Relaxed structures from a DFT study of GaEt3 adsorbed on bare Rh(111)

They can include metastable forms and reference structures, such as a clean host or a free molecule. Learned potentials proposed many of the starting structures, and made any amorphous part.

A slab (C6GaH15Rh64), relaxed in r2SCAN+rVV10 with the first 32 atoms held:
86
Lattice="10.7142 0 0 -5.3571 9.2788 0 0 0 27" pbc="T T F"
Rh 0 1.546 5
Rh 2.679 1.546 5
Rh 5.357 1.546 5
Rh 8.036 1.546 5
Rh -1.339 3.866 5
Rh 1.339 3.866 5
Rh 4.018 3.866 5
Rh 6.696 3.866 5
Rh -2.679 6.186 5
Rh 0 6.186 5
Rh 2.679 6.186 5
Rh 5.357 6.186 5
Rh -4.018 8.506 5
Rh -1.339 8.506 5
Rh 1.339 8.506 5
Rh 4.018 8.506 5
Rh 1.339 0.773 7.187
Rh 4.018 0.773 7.187
Rh 6.696 0.773 7.187
Rh 9.375 0.773 7.187
Rh 0 3.093 7.187
Rh 2.679 3.093 7.187
Rh 5.357 3.093 7.187
Rh 8.036 3.093 7.187
Rh -1.339 5.413 7.187
Rh 1.339 5.413 7.187
Rh 4.018 5.413 7.187
Rh 6.696 5.413 7.187
Rh -2.679 7.732 7.187
Rh 0 7.732 7.187
Rh 2.679 7.732 7.187
Rh 5.357 7.732 7.187
Rh 2.686 0.014 9.319
Rh 10.705 -0.001 9.335
Rh 1.35 2.323 9.332
Rh 6.691 2.305 9.344
Rh 9.364 2.317 9.333
Rh 5.357 4.64 9.332
Rh -0.003 4.652 9.33
Rh -1.336 6.963 9.319
Rh 1.327 6.981 9.345
Rh 4.01 6.962 9.329
Rh 6.691 6.96 9.33
Rh 2.651 9.278 9.347
Rh 5.358 0.007 9.384
Rh 4.035 2.311 9.357
Rh 8.018 4.632 9.363
Rh 2.688 4.653 9.364
Rh 2.654 1.549 11.495
Rh 8.077 1.542 11.479
Rh 0.006 1.555 11.483
Rh -1.325 3.863 11.49
Rh 1.319 3.862 11.479
Rh 3.972 3.888 11.484
Rh 6.716 3.872 11.535
Rh -2.69 6.195 11.487
Rh -0.049 6.167 11.473
Rh 2.662 6.182 11.539
Rh 5.371 6.207 11.469
Rh -4.017 8.51 11.48
Rh -1.396 8.488 11.481
Rh 4.053 8.533 11.478
Rh 5.386 1.633 11.702
Rh 1.391 8.46 11.726
H 6.602 3.671 13.341
H 2.591 6.375 13.331
C 5.862 2.771 13.442
C 2.117 7.443 13.44
Ga -0.275 9.212 13.452
H 4.068 4.033 13.652
H 4.06 8.439 13.72
H 6.496 2.137 14.075
H 1.255 7.152 14.051
C 4.684 3.318 14.235
C 3.126 8.223 14.271
H 4.01 2.523 14.557
H 2.72 9.188 14.583
H 5.022 3.877 15.117
H -0.934 6.827 15.228
H 3.426 7.663 15.165
H -2.333 7.883 15.25
C -0.437 8.95 15.393
C -1.335 7.743 15.672
H 4.506 0.58 15.836
H 0.561 8.812 15.817
H -1.445 7.569 16.746

A slab (C6GaH15Rh64), relaxed in r2SCAN+rVV10 with the first 32 atoms held:
86
Lattice="10.7142 0 0 -5.3571 9.2788 0 0 0 27" pbc="T T F"
Rh 0 1.546 5
Rh 2.679 1.546 5
Rh 5.357 1.546 5
Rh 8.036 1.546 5
Rh -1.339 3.866 5
Rh 1.339 3.866 5
Rh 4.018 3.866 5
Rh 6.696 3.866 5
Rh -2.679 6.186 5
Rh 0 6.186 5
Rh 2.679 6.186 5
Rh 5.357 6.186 5
Rh -4.018 8.506 5
Rh -1.339 8.506 5
Rh 1.339 8.506 5
Rh 4.018 8.506 5
Rh 1.339 0.773 7.187
Rh 4.018 0.773 7.187
Rh 6.696 0.773 7.187
Rh 9.375 0.773 7.187
Rh 0 3.093 7.187
Rh 2.679 3.093 7.187
Rh 5.357 3.093 7.187
Rh 8.036 3.093 7.187
Rh -1.339 5.413 7.187
Rh 1.339 5.413 7.187
Rh 4.018 5.413 7.187
Rh 6.696 5.413 7.187
Rh -2.679 7.732 7.187
Rh 0 7.732 7.187
Rh 2.679 7.732 7.187
Rh 5.357 7.732 7.187
Rh 10.711 0.004 9.335
Rh -1.341 2.335 9.337
Rh 1.33 2.33 9.325
Rh 4.015 2.323 9.325
Rh 6.703 2.326 9.339
Rh -2.664 4.637 9.35
Rh 2.66 4.646 9.331
Rh 5.363 4.638 9.326
Rh 1.32 6.961 9.337
Rh 6.685 6.959 9.316
Rh -2.674 9.265 9.328
Rh -0.003 9.273 9.335
Rh 8.029 0.014 9.366
Rh -0.02 4.646 9.387
Rh -1.33 6.944 9.361
Rh 3.993 6.951 9.359
Rh 0.038 1.53 11.486
Rh 2.687 1.538 11.475
Rh 8.048 1.544 11.538
Rh 5.331 1.557 11.477
Rh 1.351 3.82 11.475
Rh 4.014 3.856 11.478
Rh 6.643 3.889 11.482
Rh -2.725 6.21 11.481
Rh 2.688 6.196 11.541
Rh 5.35 6.189 11.482
Rh -4.017 8.502 11.48
Rh -1.35 8.52 11.502
Rh 1.321 8.544 11.482
Rh 4.039 8.499 11.475
Rh -1.365 3.811 11.723
Rh 0.072 6.188 11.724
H 8.147 1.73 13.33
H 2.464 6.112 13.336
C 8.833 2.677 13.44
C 1.313 6.303 13.447
Ga -1.569 5.638 13.471
H -0.037 1.499 13.714
H 1.505 8.484 13.686
H 8.152 3.272 14.058
H 1.087 5.43 14.072
C -0.696 2.195 14.267
C 1.21 7.586 14.262
H -0.069 3.031 14.583
H 0.19 7.763 14.608
H 1.878 7.557 15.132
H 9.686 1.65 15.159
H 6.771 4.881 15.221
H -3.823 6.629 15.256
C -1.895 5.624 15.409
C 7.315 5.714 15.675
H -1.466 4.713 15.834
H -1.366 6.468 15.858
H 7.1 5.703 16.747

A slab (C6GaH15Rh64), relaxed in r2SCAN+rVV10 with the first 32 atoms held:
86
Lattice="10.7142 0 0 -5.3571 9.2788 0 0 0 27" pbc="T T F"
Rh 0 1.546 5
Rh 2.679 1.546 5
Rh 5.357 1.546 5
Rh 8.036 1.546 5
Rh -1.339 3.866 5
Rh 1.339 3.866 5
Rh 4.018 3.866 5
Rh 6.696 3.866 5
Rh -2.679 6.186 5
Rh 0 6.186 5
Rh 2.679 6.186 5
Rh 5.357 6.186 5
Rh -4.018 8.506 5
Rh -1.339 8.506 5
Rh 1.339 8.506 5
Rh 4.018 8.506 5
Rh 1.339 0.773 7.187
Rh 4.018 0.773 7.187
Rh 6.696 0.773 7.187
Rh 9.375 0.773 7.187
Rh 0 3.093 7.187
Rh 2.679 3.093 7.187
Rh 5.357 3.093 7.187
Rh 8.036 3.093 7.187
Rh -1.339 5.413 7.187
Rh 1.339 5.413 7.187
Rh 4.018 5.413 7.187
Rh 6.696 5.413 7.187
Rh -2.679 7.732 7.187
Rh 0 7.732 7.187
Rh 2.679 7.732 7.187
Rh 5.357 7.732 7.187
Rh 5.358 0.008 9.321
Rh 10.694 0.009 9.342
Rh 1.326 2.32 9.334
Rh 4.022 2.317 9.328
Rh 6.704 2.305 9.346
Rh 9.357 2.303 9.346
Rh -0.008 4.64 9.335
Rh 8.031 4.639 9.332
Rh 2.684 4.654 9.332
Rh -4.022 6.966 9.331
Rh -1.345 6.961 9.328
Rh 1.351 6.966 9.323
Rh 8.039 0.005 9.381
Rh 5.371 4.642 9.366
Rh 4.016 6.984 9.356
Rh -2.698 9.273 9.361
Rh 5.301 1.537 11.476
Rh 0.006 1.596 11.479
Rh 2.671 1.565 11.483
Rh -1.305 3.891 11.474
Rh 1.347 3.881 11.485
Rh 3.989 3.871 11.483
Rh 6.677 3.869 11.54
Rh -2.658 6.195 11.469
Rh -0.003 6.198 11.488
Rh 2.661 6.185 11.492
Rh 5.348 6.155 11.481
Rh -4.004 8.528 11.543
Rh -1.344 8.503 11.485
Rh 1.287 8.489 11.479
Rh 8.005 1.621 11.727
Rh 4.104 8.499 11.71
H 6.823 3.733 13.324
H -4.216 8.559 13.337
C 7.459 2.75 13.438
C 5.344 8.378 13.438
Ga 2.472 9.079 13.455
H 5.493 6.196 13.688
H -1.371 3.826 13.784
H 6.731 2.169 14.015
H 5.121 9.26 14.051
C 8.629 3.175 14.316
C 5.224 7.103 14.261
H 4.204 6.951 14.619
H 9.194 2.307 14.665
H 5.901 7.122 15.125
H 8.285 3.74 15.192
H 0.41 7.801 15.291
H 1.84 6.791 15.394
C 2.269 8.934 15.405
H 7.176 0.582 15.771
C 1.398 7.724 15.752
H 3.26 8.857 15.861
H 1.258 7.631 16.832

A slab (C6GaH15Rh64), relaxed in r2SCAN+rVV10 with the first 32 atoms held:
86
Lattice="10.7142 0 0 -5.3571 9.2788 0 0 0 27" pbc="T T F"
Rh 0 1.546 5
Rh 2.679 1.546 5
Rh 5.357 1.546 5
Rh 8.036 1.546 5
Rh -1.339 3.866 5
Rh 1.339 3.866 5
Rh 4.018 3.866 5
Rh 6.696 3.866 5
Rh -2.679 6.186 5
Rh 0 6.186 5
Rh 2.679 6.186 5
Rh 5.357 6.186 5
Rh -4.018 8.506 5
Rh -1.339 8.506 5
Rh 1.339 8.506 5
Rh 4.018 8.506 5
Rh 1.339 0.773 7.187
Rh 4.018 0.773 7.187
Rh 6.696 0.773 7.187
Rh 9.375 0.773 7.187
Rh 0 3.093 7.187
Rh 2.679 3.093 7.187
Rh 5.357 3.093 7.187
Rh 8.036 3.093 7.187
Rh -1.339 5.413 7.187
Rh 1.339 5.413 7.187
Rh 4.018 5.413 7.187
Rh 6.696 5.413 7.187
Rh -2.679 7.732 7.187
Rh 0 7.732 7.187
Rh 2.679 7.732 7.187
Rh 5.357 7.732 7.187
Rh 8.029 0.002 9.313
Rh 10.707 -0.001 9.329
Rh 1.333 2.326 9.34
Rh 4.019 2.314 9.332
Rh 6.688 2.327 9.349
Rh 2.672 4.643 9.33
Rh 5.354 4.646 9.333
Rh -2.676 4.654 9.349
Rh -0.006 4.654 9.339
Rh -4.004 6.951 9.338
Rh -2.687 9.277 9.312
Rh -0.011 9.259 9.341
Rh -1.349 2.34 9.368
Rh -1.336 6.95 9.37
Rh 1.317 6.948 9.362
Rh 4.015 6.953 9.354
Rh -0.009 1.534 11.485
Rh 2.676 1.545 11.481
Rh 5.34 1.534 11.509
Rh 8.025 1.531 11.484
Rh -1.319 3.849 11.534
Rh 4.004 3.848 11.471
Rh 6.679 3.816 11.489
Rh 1.37 3.853 11.486
Rh 2.674 6.18 11.491
Rh 5.324 6.215 11.541
Rh -1.411 8.512 11.507
Rh 1.37 8.501 11.498
Rh 3.994 8.523 11.479
Rh -4.039 8.555 11.469
Rh -2.776 6.198 11.606
Rh -0.035 6.138 11.721
H -1.111 4.134 13.373
C 6.748 6.045 13.359
H 5.638 6.39 13.353
Ga 0.003 8.058 13.426
C -0.438 5.065 13.487
H 6.453 3.856 13.593
H 1.403 3.869 13.702
H -3.53 6.885 13.915
H -1.081 5.686 14.121
C 6.788 4.755 14.16
C 0.781 4.591 14.265
H 7.787 4.537 14.536
H 1.433 5.426 14.528
H 6.1 4.803 15.014
H 4.628 1.131 15.175
H 0.483 4.071 15.185
H 6.376 0.962 15.264
C -0.051 8.345 15.367
C 5.434 0.564 15.65
H 0.761 7.778 15.829
H -0.994 7.945 15.751
H 5.399 0.771 16.723

A slab (C6GaH15Rh64), relaxed in r2SCAN+rVV10 with the first 32 atoms held:
86
Lattice="10.7142 0 0 -5.3571 9.2788 0 0 0 27" pbc="T T F"
Rh 0 1.546 5
Rh 2.679 1.546 5
Rh 5.357 1.546 5
Rh 8.036 1.546 5
Rh -1.339 3.866 5
Rh 1.339 3.866 5
Rh 4.018 3.866 5
Rh 6.696 3.866 5
Rh -2.679 6.186 5
Rh 0 6.186 5
Rh 2.679 6.186 5
Rh 5.357 6.186 5
Rh -4.018 8.506 5
Rh -1.339 8.506 5
Rh 1.339 8.506 5
Rh 4.018 8.506 5
Rh 1.339 0.773 7.187
Rh 4.018 0.773 7.187
Rh 6.696 0.773 7.187
Rh 9.375 0.773 7.187
Rh 0 3.093 7.187
Rh 2.679 3.093 7.187
Rh 5.357 3.093 7.187
Rh 8.036 3.093 7.187
Rh -1.339 5.413 7.187
Rh 1.339 5.413 7.187
Rh 4.018 5.413 7.187
Rh 6.696 5.413 7.187
Rh -2.679 7.732 7.187
Rh 0 7.732 7.187
Rh 2.679 7.732 7.187
Rh 5.357 7.732 7.187
Rh 5.345 0.007 9.339
Rh 8.032 0.015 9.333
Rh 1.337 2.321 9.328
Rh 4.015 2.326 9.332
Rh 9.365 2.322 9.325
Rh -0.007 4.646 9.324
Rh 5.37 4.647 9.34
Rh 6.696 6.944 9.341
Rh 1.325 6.955 9.333
Rh 4.019 6.958 9.328
Rh -2.686 9.277 9.332
Rh 6.699 2.349 9.35
Rh 2.687 4.634 9.362
Rh 8.028 4.644 9.377
Rh -1.363 6.942 9.351
Rh -5.348 9.274 9.363
Rh 5.36 1.517 11.476
Rh 8.039 1.542 11.497
Rh -0.009 1.556 11.489
Rh 2.657 1.558 11.465
Rh -1.305 3.847 11.475
Rh 1.327 3.869 11.488
Rh 3.993 3.885 11.543
Rh 0.006 6.186 11.496
Rh 2.646 6.206 11.487
Rh 5.294 6.222 11.466
Rh -4.047 8.516 11.544
Rh -1.313 8.518 11.477
Rh 1.341 8.505 11.475
Rh 3.984 8.524 11.487
Rh 6.607 3.86 11.705
Rh -2.717 6.265 11.713
H 4.218 3.922 13.339
C 5.374 3.749 13.432
C -3.218 7.383 13.446
H -3.96 8.28 13.35
Ga -2.419 4.488 13.454
H 5.216 1.571 13.683
H -1.439 8.655 13.664
H 5.602 4.632 14.042
H -3.849 6.74 14.074
C -2.042 7.928 14.243
C 5.505 2.474 14.254
H -1.358 7.135 14.548
H 6.532 2.314 14.585
H 4.848 2.496 15.132
H -2.38 8.47 15.135
H 8.85 2.179 15.368
H -0.439 3.199 15.366
C -2.309 4.319 15.41
C -1.45 3.106 15.772
H 7.395 4.231 15.819
H -1.878 5.238 15.813
H -1.365 2.986 16.855

A slab (C6GaH15Rh64), relaxed in r2SCAN+rVV10 with the first 32 atoms held:
86
Lattice="10.7142 0 0 -5.3571 9.2788 0 0 0 27" pbc="T T F"
Rh 0 1.546 5
Rh 2.679 1.546 5
Rh 5.357 1.546 5
Rh 8.036 1.546 5
Rh -1.339 3.866 5
Rh 1.339 3.866 5
Rh 4.018 3.866 5
Rh 6.696 3.866 5
Rh -2.679 6.186 5
Rh 0 6.186 5
Rh 2.679 6.186 5
Rh 5.357 6.186 5
Rh -4.018 8.506 5
Rh -1.339 8.506 5
Rh 1.339 8.506 5
Rh 4.018 8.506 5
Rh 1.339 0.773 7.187
Rh 4.018 0.773 7.187
Rh 6.696 0.773 7.187
Rh 9.375 0.773 7.187
Rh 0 3.093 7.187
Rh 2.679 3.093 7.187
Rh 5.357 3.093 7.187
Rh 8.036 3.093 7.187
Rh -1.339 5.413 7.187
Rh 1.339 5.413 7.187
Rh 4.018 5.413 7.187
Rh 6.696 5.413 7.187
Rh -2.679 7.732 7.187
Rh 0 7.732 7.187
Rh 2.679 7.732 7.187
Rh 5.357 7.732 7.187
Rh 2.674 0.002 9.332
Rh 5.352 0.001 9.335
Rh 8.03 0.002 9.333
Rh 10.71 0.004 9.332
Rh -1.342 2.324 9.33
Rh 1.335 2.326 9.344
Rh 4.011 2.323 9.335
Rh 6.691 2.323 9.335
Rh -2.68 4.642 9.33
Rh 2.666 4.641 9.347
Rh 5.351 4.642 9.333
Rh -1.341 6.959 9.344
Rh 1.328 6.956 9.349
Rh 4.011 6.961 9.332
Rh 6.694 6.961 9.332
Rh -0.001 4.644 9.363
Rh -0.019 1.537 11.482
Rh 2.677 1.539 11.49
Rh 5.353 1.552 11.49
Rh 8.026 1.552 11.491
Rh -1.369 3.859 11.481
Rh 1.344 3.853 11.543
Rh 4.031 3.871 11.484
Rh 6.687 3.87 11.49
Rh -2.708 6.187 11.484
Rh -0.018 6.209 11.548
Rh 2.693 6.2 11.479
Rh 5.35 6.192 11.489
Rh -4.031 8.508 11.488
Rh -1.355 8.523 11.49
Rh 1.342 8.526 11.482
Rh 4.011 8.51 11.49
H 1.91 4.201 13.473
H -0.589 5.843 13.469
H 0.89 6.866 13.739
H 0.435 3.199 13.79
H 2.471 1.736 13.959
H -1.144 8.329 13.968
C 1.362 3.591 14.249
C -0.025 6.47 14.219
C 2.247 2.466 14.755
C -0.902 7.59 14.751
H 3.207 2.839 15.12
H -1.853 7.212 15.132
Ga 0.694 5.053 15.395
H 1.765 1.913 15.564
H -0.402 8.136 15.555
C 0.734 5.158 17.353
H 1.319 6.051 17.602
H -0.286 5.382 17.684
H 2.309 3.705 17.758
H 0.689 3.038 17.859
C 1.287 3.927 18.07
H 1.298 4.062 19.155

A slab (C6GaH15Rh64), relaxed in r2SCAN+rVV10 with the first 32 atoms held:
86
Lattice="10.7142 0 0 -5.3571 9.2788 0 0 0 27" pbc="T T F"
Rh 0 1.546 5
Rh 2.679 1.546 5
Rh 5.357 1.546 5
Rh 8.036 1.546 5
Rh -1.339 3.866 5
Rh 1.339 3.866 5
Rh 4.018 3.866 5
Rh 6.696 3.866 5
Rh -2.679 6.186 5
Rh 0 6.186 5
Rh 2.679 6.186 5
Rh 5.357 6.186 5
Rh -4.018 8.506 5
Rh -1.339 8.506 5
Rh 1.339 8.506 5
Rh 4.018 8.506 5
Rh 1.339 0.773 7.187
Rh 4.018 0.773 7.187
Rh 6.696 0.773 7.187
Rh 9.375 0.773 7.187
Rh 0 3.093 7.187
Rh 2.679 3.093 7.187
Rh 5.357 3.093 7.187
Rh 8.036 3.093 7.187
Rh -1.339 5.413 7.187
Rh 1.339 5.413 7.187
Rh 4.018 5.413 7.187
Rh 6.696 5.413 7.187
Rh -2.679 7.732 7.187
Rh 0 7.732 7.187
Rh 2.679 7.732 7.187
Rh 5.357 7.732 7.187
Rh -1.333 2.314 9.327
Rh 6.69 2.321 9.331
Rh 0.003 4.641 9.334
Rh 5.346 4.637 9.313
Rh 8.026 4.649 9.327
Rh 2.681 4.658 9.349
Rh -1.339 6.958 9.333
Rh 1.356 6.956 9.342
Rh -2.698 9.273 9.335
Rh -0.008 9.275 9.34
Rh 2.67 9.277 9.32
Rh 1.333 2.331 9.369
Rh 3.994 2.316 9.367
Rh -4.03 6.982 9.356
Rh 4.019 6.965 9.357
Rh 5.357 9.269 9.357
Rh 2.692 1.528 11.538
Rh -0.057 1.581 11.482
Rh 5.375 1.55 11.485
Rh 8.025 1.558 11.482
Rh 4.061 3.847 11.479
Rh -1.366 3.873 11.476
Rh 1.346 3.879 11.541
Rh 6.699 3.869 11.481
Rh 5.38 6.147 11.485
Rh -2.683 6.183 11.489
Rh -0.034 6.205 11.475
Rh -1.322 8.488 11.482
Rh 1.334 8.524 11.482
Rh 3.962 8.537 11.521
Rh 2.663 6.155 11.64
Rh -4.005 8.548 11.719
H 2.51 1.331 13.344
H 1.567 4.178 13.385
C 2.013 5.245 13.414
Ga 5.041 7.53 13.429
C 2.033 0.271 13.45
H 0.071 6.202 13.762
H -1.385 8.572 13.77
H 2.955 5.057 13.942
H 1.146 0.547 14.034
C 1.057 6.082 14.247
C -2.336 8.76 14.298
H 1.456 7.086 14.412
H -2.744 7.785 14.574
H 3.282 0.025 15.215
H 5.153 5.047 15.223
H 0.863 5.614 15.22
H 6.738 5.784 15.317
C 5.096 7.225 15.37
C 5.713 5.862 15.688
H 4.069 7.295 15.738
H 5.659 8.039 15.834
H 5.733 5.678 16.766

A slab (C6GaH15Rh64), relaxed in r2SCAN+rVV10 with the first 32 atoms held:
86
Lattice="10.7142 0 0 -5.3571 9.2788 0 0 0 27" pbc="T T F"
Rh 0 1.546 5
Rh 2.679 1.546 5
Rh 5.357 1.546 5
Rh 8.036 1.546 5
Rh -1.339 3.866 5
Rh 1.339 3.866 5
Rh 4.018 3.866 5
Rh 6.696 3.866 5
Rh -2.679 6.186 5
Rh 0 6.186 5
Rh 2.679 6.186 5
Rh 5.357 6.186 5
Rh -4.018 8.506 5
Rh -1.339 8.506 5
Rh 1.339 8.506 5
Rh 4.018 8.506 5
Rh 1.339 0.773 7.187
Rh 4.018 0.773 7.187
Rh 6.696 0.773 7.187
Rh 9.375 0.773 7.187
Rh 0 3.093 7.187
Rh 2.679 3.093 7.187
Rh 5.357 3.093 7.187
Rh 8.036 3.093 7.187
Rh -1.339 5.413 7.187
Rh 1.339 5.413 7.187
Rh 4.018 5.413 7.187
Rh 6.696 5.413 7.187
Rh -2.679 7.732 7.187
Rh 0 7.732 7.187
Rh 2.679 7.732 7.187
Rh 5.357 7.732 7.187
Rh 2.675 0.005 9.341
Rh 5.351 0.015 9.332
Rh 4.018 2.322 9.346
Rh 6.69 2.306 9.336
Rh 9.365 2.317 9.342
Rh -0.003 4.649 9.34
Rh 2.671 4.638 9.324
Rh 5.346 4.645 9.33
Rh 8.029 4.636 9.33
Rh -1.332 6.968 9.336
Rh 1.341 6.975 9.348
Rh 6.686 6.965 9.335
Rh 5.343 9.275 9.339
Rh 1.324 2.318 9.372
Rh 4.011 6.982 9.363
Rh 2.68 9.276 9.352
Rh 0.008 1.545 11.544
Rh 2.678 1.56 11.481
Rh 7.993 1.584 11.478
Rh -1.349 3.889 11.485
Rh 1.328 3.881 11.491
Rh 4.004 3.887 11.481
Rh 6.684 3.885 11.477
Rh -2.672 6.18 11.485
Rh -0.01 6.189 11.512
Rh 2.692 6.162 11.505
Rh 5.366 6.186 11.494
Rh -3.99 8.478 11.491
Rh -1.339 8.508 11.48
Rh 1.304 8.546 11.51
Rh 5.341 1.57 11.622
Rh 4.049 8.556 11.725
H -0.144 1.363 13.341
C 10.116 0.286 13.443
Ga 2.44 7.56 13.442
C 5.114 1.674 13.69
H -4.014 8.55 13.708
H 4.269 2.342 13.893
H 4.822 0.659 13.982
H 9.246 0.548 14.054
H 7.218 1.492 14.197
H 6.634 3.159 14.157
C -4.94 8.787 14.268
C 6.357 2.132 14.422
H 5.361 7.833 14.602
H 0.737 0.081 15.147
H 0.388 6.403 15.364
C 2.22 7.589 15.393
H 0.11 8.137 15.367
H 6.201 2.103 15.511
H 2.87 6.816 15.811
C 0.756 7.351 15.763
H 2.575 8.554 15.766
H 0.62 7.327 16.848

The free adsorbate (C6GaH15), relaxed in r2SCAN+rVV10:
22
C6GaH15
Ga -0.081 0.169 -0.393
C -1.638 2.694 -0.598
C -0.896 1.643 -1.423
H -2.04 3.501 -1.217
H -2.48 2.256 -0.055
H -0.987 3.153 0.148
H -0.087 2.112 -1.998
H -1.557 1.206 -2.18
C 0.396 -0.879 2.393
C -0.051 0.331 1.574
H 1.416 -1.179 2.147
H 0.367 -0.678 3.468
H -0.241 -1.747 2.211
H -1.055 0.65 1.877
H 0.587 1.196 1.795
C 1.5 -2.383 -0.689
C 0.656 -1.343 -1.424
H 2.377 -1.932 -0.22
H 0.934 -2.874 0.105
H 1.862 -3.167 -1.361
H -0.204 -1.825 -1.907
H 1.224 -0.904 -2.253

A slab (C6GaH15Rh64), relaxed in rev-vdW-DF2 with the first 32 atoms held:
86
Lattice="10.7806 0 0 -5.3903 9.3363 0 0 0 27.1674" pbc="T T F"
Rh 0 1.556 5.031
Rh 2.696 1.556 5.031
Rh 5.39 1.556 5.031
Rh 8.086 1.556 5.031
Rh -1.347 3.89 5.031
Rh 1.347 3.89 5.031
Rh 4.043 3.89 5.031
Rh 6.737 3.89 5.031
Rh -2.696 6.224 5.031
Rh 0 6.224 5.031
Rh 2.696 6.224 5.031
Rh 5.39 6.224 5.031
Rh -4.043 8.559 5.031
Rh -1.347 8.559 5.031
Rh 1.347 8.559 5.031
Rh 4.043 8.559 5.031
Rh 1.347 0.778 7.232
Rh 4.043 0.778 7.232
Rh 6.737 0.778 7.232
Rh 9.433 0.778 7.232
Rh 0 3.112 7.232
Rh 2.696 3.112 7.232
Rh 5.39 3.112 7.232
Rh 8.086 3.112 7.232
Rh -1.347 5.447 7.232
Rh 1.347 5.447 7.232
Rh 4.043 5.447 7.232
Rh 6.738 5.447 7.232
Rh -2.696 7.78 7.232
Rh 0 7.78 7.232
Rh 2.696 7.78 7.232
Rh 5.39 7.78 7.232
Rh 2.689 0.003 9.392
Rh 5.384 0.002 9.396
Rh 8.079 0.003 9.395
Rh 10.775 0.004 9.393
Rh 1.342 2.339 9.402
Rh 4.036 2.338 9.395
Rh 6.732 2.338 9.396
Rh 9.428 2.338 9.392
Rh -0.003 4.673 9.416
Rh 2.683 4.67 9.406
Rh 5.383 4.671 9.395
Rh 8.081 4.672 9.392
Rh -1.351 7.004 9.403
Rh 1.337 7.002 9.406
Rh 4.036 7.005 9.394
Rh 6.733 7.005 9.393
Rh -0.017 1.55 11.556
Rh 2.693 1.55 11.56
Rh 5.385 1.562 11.564
Rh 8.076 1.561 11.563
Rh -1.373 3.885 11.553
Rh 1.351 3.881 11.602
Rh 4.05 3.895 11.559
Rh 6.729 3.894 11.563
Rh -2.721 6.225 11.558
Rh -0.017 6.244 11.607
Rh 2.703 6.236 11.555
Rh 5.383 6.23 11.563
Rh -4.055 8.562 11.562
Rh -1.362 8.574 11.561
Rh 1.347 8.574 11.556
Rh 4.035 8.563 11.563
H 1.783 4.162 13.643
H -0.52 5.944 13.579
H 0.364 3.091 13.981
H 0.942 6.918 14.044
H -1.124 8.39 14.148
H 2.516 1.769 14.167
C 1.269 3.544 14.44
C -0.021 6.518 14.423
C -0.933 7.625 14.93
C 2.21 2.471 14.971
H -1.915 7.236 15.241
H 3.134 2.902 15.386
Ga 0.502 4.983 15.587
H 1.729 1.868 15.757
H -0.484 8.15 15.787
C 0.201 4.926 17.546
H -0.864 5.172 17.7
H 0 2.764 17.834
H 0.761 5.775 17.975
H 1.637 3.373 18.114
C 0.571 3.613 18.239
H 0.371 3.654 19.322

A slab (C6GaH15Rh64), relaxed in vdW-DF2 with the first 32 atoms held:
86
Lattice="11.1738 0 0 -5.5869 9.6768 0 0 0 28.1583" pbc="T T F"
Rh 0 1.612 5.215
Rh 2.794 1.612 5.215
Rh 5.587 1.612 5.215
Rh 8.381 1.612 5.215
Rh -1.396 4.032 5.215
Rh 1.396 4.032 5.215
Rh 4.19 4.032 5.215
Rh 6.983 4.032 5.215
Rh -2.794 6.451 5.215
Rh 0 6.451 5.215
Rh 2.794 6.451 5.215
Rh 5.587 6.451 5.215
Rh -4.19 8.871 5.215
Rh -1.396 8.871 5.215
Rh 1.396 8.871 5.215
Rh 4.19 8.871 5.215
Rh 1.396 0.806 7.495
Rh 4.19 0.806 7.495
Rh 6.983 0.806 7.495
Rh 9.777 0.806 7.495
Rh 0 3.226 7.495
Rh 2.794 3.226 7.495
Rh 5.587 3.226 7.495
Rh 8.381 3.226 7.495
Rh -1.396 5.645 7.495
Rh 1.396 5.645 7.495
Rh 4.19 5.645 7.495
Rh 6.983 5.645 7.495
Rh -2.794 8.064 7.495
Rh 0 8.064 7.495
Rh 2.794 8.064 7.495
Rh 5.587 8.064 7.495
Rh 2.787 0.003 9.733
Rh 5.581 0.003 9.736
Rh 8.374 0.003 9.735
Rh 11.168 0.004 9.735
Rh 1.391 2.423 9.737
Rh 4.184 2.423 9.736
Rh 6.978 2.423 9.736
Rh 9.772 2.423 9.733
Rh -0.004 4.845 9.747
Rh 2.784 4.84 9.741
Rh 5.581 4.842 9.736
Rh 8.375 4.842 9.734
Rh -1.401 7.261 9.738
Rh 1.39 7.26 9.738
Rh 4.184 7.261 9.734
Rh 6.978 7.261 9.735
Rh -0.013 1.612 11.981
Rh 2.789 1.611 11.982
Rh 5.58 1.619 11.986
Rh 8.372 1.618 11.985
Rh -1.415 4.032 11.978
Rh 1.395 4.03 12
Rh 4.19 4.037 11.983
Rh 6.975 4.037 11.986
Rh -2.812 6.455 11.981
Rh -0.014 6.466 12
Rh 2.795 6.461 11.977
Rh 5.579 6.457 11.985
Rh -4.2 8.875 11.985
Rh -1.411 8.884 11.982
Rh 1.393 8.883 11.981
Rh 4.182 8.875 11.985
H -0.221 6.454 14.318
H 1.531 4.09 14.354
H 0.322 3.064 15.118
H 1.031 7.42 15.094
H -1.167 8.672 15.147
H 2.594 1.945 15.168
C 1.226 3.652 15.324
C 0.095 6.88 15.291
C -0.983 7.837 15.835
C 2.345 2.746 15.875
H -1.938 7.325 15.983
H 3.265 3.308 16.061
Ga 0.602 5.258 16.407
H 2.048 2.273 16.814
H -0.684 8.265 16.795
C 0.434 5.302 18.428
H -0.595 5.61 18.641
H 0.158 3.161 18.828
H 1.068 6.125 18.775
H 1.822 3.705 19.008
C 0.78 3.993 19.169
H 0.631 4.09 20.249
